Relaxed crystal structures

LuTiO3 (Pnma), relaxed in r2SCAN+U:
{"group": "Pnma", "cell": {"a": 5.66, "b": 7.578, "c": 5.261}, "sites": [["Lu", "4c", 0.0759, 0.25, 0.4753], ["Ti", "4a", 0, 0, 0], ["O", "4c", 0.4475, 0.25, 0.6358], ["O", "8d", 0.1865, 0.5633, 0.6878]]}

LuTiO3 (Cc), relaxed in r2SCAN+U:
{"group": "Cc", "cell": {"a": 10.385, "b": 5.989, "c": 11.792, "beta": 90.39}, "sites": [["Lu", "4a", 0, 0.0033, 0.274], ["Lu", "4a", 0.334, 0.0053, 0.2282], ["Lu", "4a", 0.6619, 0.0035, 0.2303], ["Ti", "4a", -0.0233, 0.3126, -0.0022], ["Ti", "4a", 0.1898, 0.8104, -0.0029], ["Ti", "4a", 0.8312, 0.884, -0.0022], ["O", "4a", -0.0028, 0.3062, 0.1693], ["O", "4a", 0.1537, 0.847, 0.1596], ["O", "4a", 0.8449, 0.857, 0.1619], ["O", "4a", -0.0014, 0.3533, 0.828], ["O", "4a", 0.1824, 0.8196, 0.8336], ["O", "4a", 0.816, 0.82, 0.8379], ["O", "4a", 1.0066, 0.9873, 0.9704], ["O", "4a", 0.3309, 1.0185, 0.0218], ["O", "4a", 0.6558, 0.9939, 0.0169]]}

LuTiO3 (Cc), relaxed in r2SCAN+U:
{"group": "Cc", "cell": {"a": 9.474, "b": 5.377, "c": 5.602, "beta": 122.81}, "sites": [["Lu", "4a", 0, 0.249, 0], ["Ti", "4a", 0.2186, 0.249, 0.6438], ["O", "4a", 0.1388, 0.4639, 0.8569], ["O", "4a", 0.2573, 0.0702, 0.3373], ["O", "4a", 0.4636, 0.371, 0.8507]]}

Ti3O5 (P-1), relaxed in r2SCAN+U:
{"group": "P-1", "cell": {"a": 5.152, "b": 5.714, "c": 7.155, "alpha": 70.2, "beta": 89.89, "gamma": 63.71}, "sites": [["Ti", "1a", 0, 0, 0], ["Ti", "1b", 0, 0, 0.5], ["Ti", "2i", 0.3581, 0.2635, 0.2771], ["Ti", "2i", 0.3769, 0.2642, 0.7777], ["O", "2i", 0.0437, 0.6134, 0.1566], ["O", "2i", 0.1999, 0.0093, 0.2477], ["O", "2i", 0.2632, 0.1686, 0.5466], ["O", "2i", 0.3536, 0.6305, 0.6578], ["O", "2i", 0.4203, 0.8503, 0.9324]]}

Ti3O5 (P-1), relaxed in r2SCAN+U:
{"group": "P-1", "cell": {"a": 5.163, "b": 7.1, "c": 10.129, "alpha": 70.76, "beta": 89.83, "gamma": 89.75}, "sites": [["Ti", "1a", 0, 0, 0], ["Ti", "1c", 0, 0.5, 0], ["Ti", "1f", 0.5, 0, 0.5], ["Ti", "1h", 0.5, 0.5, 0.5], ["Ti", "2i", 0.0007, 0.0882, 0.6349], ["Ti", "2i", 0.0055, 0.5905, 0.6336], ["Ti", "2i", 0.4947, 0.0901, 0.1276], ["Ti", "2i", 0.4948, 0.5913, 0.1308], ["O", "2i", 0.1478, 0.9553, 0.1978], ["O", "2i", 0.151, 0.1355, 0.4147], ["O", "2i", 0.1524, 0.3644, 0.5833], ["O", "2i", 0.1531, 0.5384, 0.8016], ["O", "2i", 0.1861, 0.7475, 0.0012], ["O", "2i", 0.2832, 0.7488, 0.5001], ["O", "2i", 0.3322, 0.9763, 0.6807], ["O", "2i", 0.3352, 0.5214, 0.3169], ["O", "2i", 0.3454, 0.1324, 0.9174], ["O", "2i", 0.3453, 0.3597, 0.0758]]}

Ti3O5 (P21/c), relaxed in r2SCAN+U:
{"group": "P2_1/n", "cell": {"a": 10.265, "b": 5.147, "c": 7.137, "beta": 112.03}, "sites": [["Ti", "2a", 0, 0, 0], ["Ti", "2d", 0, 0, 0.5], ["Ti", "4e", 0.1334, 0.509, 0.2246], ["Ti", "4e", 0.1314, 0.4952, 0.7231], ["O", "4e", 0.0814, 0.3488, 0.4528], ["O", "4e", 0.0777, 0.6514, 0.9316], ["O", "4e", 0.9936, 0.7999, 0.2539], ["O", "4e", 0.3144, 0.6479, 0.3409], ["O", "4e", 0.3052, 0.3292, 0.8418]]}

Ti2O3 (Cc), relaxed in r2SCAN+U:
{"group": "Cc", "cell": {"a": 6.068, "b": 8.396, "c": 9.37, "beta": 108.5}, "sites": [["Ti", "4a", 0, 0.1192, 0], ["Ti", "4a", 0.0184, 0.3689, 0.5372], ["Ti", "4a", 0.1639, 0.1238, 0.338], ["Ti", "4a", 0.3386, 0.1286, 0.693], ["O", "4a", 0.0274, 0.1182, 0.5136], ["O", "4a", 0.1547, 0.3655, 0.3655], ["O", "4a", 0.1996, 0.119, 0.8555], ["O", "4a", 0.3229, 0.1178, 0.1685], ["O", "4a", 0.3594, 0.3719, 0.6764], ["O", "4a", 0.4646, 0.1318, 0.5155]]}

Ti5O8 (P1), relaxed in HSE06:
{"group": "P1", "cell": {"a": 3.973, "b": 4.063, "c": 9.109, "alpha": 102.79, "beta": 101.4, "gamma": 90.23}, "sites": [["Ti", "1a", 0, 0, 0], ["Ti", "1a", 0.1022, 0.6125, 0.2276], ["Ti", "1a", 0.3331, 0.8538, 0.7133], ["Ti", "1a", 0.7039, 0.792, 0.4789], ["Ti", "1a", 0.8425, 0.3711, 0.7488], ["O", "1a", 0.0693, 0.1029, 0.2054], ["O", "1a", 0.2054, 0.7463, 0.4767], ["O", "1a", 0.3376, 0.3667, 0.7371], ["O", "1a", 0.4337, 0.9721, 0.9461], ["O", "1a", 0.5997, 0.638, 0.2621], ["O", "1a", 0.7308, 0.2576, 0.5208], ["O", "1a", 0.8409, 0.8629, 0.7317], ["O", "1a", 0.9666, 0.4964, 0.9933]]}

Ti3O4 (P42/mnm), relaxed in r2SCAN+U:
{"group": "P4_2/mnm", "cell": {"a": 8.59, "c": 4.075}, "sites": [["Ti", "4g", 0.1235, 0.8765, 0], ["Ti", "8i", 0.3549, 0.1297, 0], ["O", "4f", 0.1218, 0.1218, 0], ["O", "4f", 0.3693, 0.3693, 0], ["O", "8i", 0.3799, 0.8848, 0]]}
